Relaxed crystal structures

PtHg (R-3m), relaxed in r2SCAN:
{"group": "R-3m", "cell": {"a": 3.11, "c": 12.955}, "sites": [["Hg", "3a", 0, 0, 0], ["Pt", "3b", 0, 0, 0.5]]}

NiHg (R-3m), relaxed in r2SCAN:
{"group": "R-3m", "cell": {"a": 3.052, "c": 11.859}, "sites": [["Hg", "3a", 0, 0, 0], ["Ni", "3b", 0, 0, 0.5]]}
